Relaxed crystal structures

LiCd2 (Immm), relaxed in r2SCAN:
{"group": "Immm", "cell": {"a": 3.27, "b": 3.757, "c": 9.295}, "sites": [["Li", "2a", 0, 0, 0], ["Cd", "4i", 0, 0, 0.34]]}

Li2Al (Immm), relaxed in r2SCAN:
{"group": "Immm", "cell": {"a": 2.692, "b": 4.413, "c": 8.404}, "sites": [["Li", "4i", 0, 0, 0.341], ["Al", "2a", 0, 0, 0]]}

CuAs2 (Pnnm), relaxed in r2SCAN:
{"group": "Pnnm", "cell": {"a": 5.576, "b": 6.626, "c": 2.814}, "sites": [["Cu", "2a", 0, 0, 0], ["As", "4g", 0.1564, 0.3709, 0]]}

Mg2Ga (Pnnm), relaxed in r2SCAN:
{"group": "Pnnm", "cell": {"a": 3.218, "b": 8.339, "c": 4.46}, "sites": [["Ga", "2a", 0, 0, 0], ["Mg", "4g", 0.181, 0.3354, 0]]}

LiIn2 (Immm), relaxed in r2SCAN:
{"group": "Immm", "cell": {"a": 3.605, "b": 4.342, "c": 8.56}, "sites": [["Li", "2a", 0, 0, 0], ["In", "4i", 0, 0, 0.3281]]}

Mg2Hg (I4/mmm), relaxed in r2SCAN:
{"group": "I4/mmm", "cell": {"a": 3.712, "c": 9.038}, "sites": [["Mg", "4e", 0, 0, 0.338], ["Hg", "2a", 0, 0, 0]]}

LiBi2 (Pnnm), relaxed in r2SCAN:
{"group": "Pnnm", "cell": {"a": 6.923, "b": 7.624, "c": 3.235}, "sites": [["Li", "2a", 0, 0, 0], ["Bi", "4g", 0.1559, 0.3658, 0]]}

LiBi2 (Pnnm), relaxed in r2SCAN:
{"group": "Pnnm", "cell": {"a": 4.312, "b": 9.508, "c": 4.242}, "sites": [["Li", "2a", 0, 0, 0], ["Bi", "4g", 0.1669, 0.3087, 0]]}

Mg2Zn (Pnnm), relaxed in r2SCAN:
{"group": "Pnnm", "cell": {"a": 3.124, "b": 8.128, "c": 4.577}, "sites": [["Zn", "2a", 0, 0, 0], ["Mg", "4g", 0.2212, 0.3342, 0]]}

CuAl2 (Immm), relaxed in r2SCAN:
{"group": "Immm", "cell": {"a": 2.765, "b": 3.748, "c": 8.242}, "sites": [["Cu", "2a", 0, 0, 0], ["Al", "4i", 0, 0, 0.3381]]}
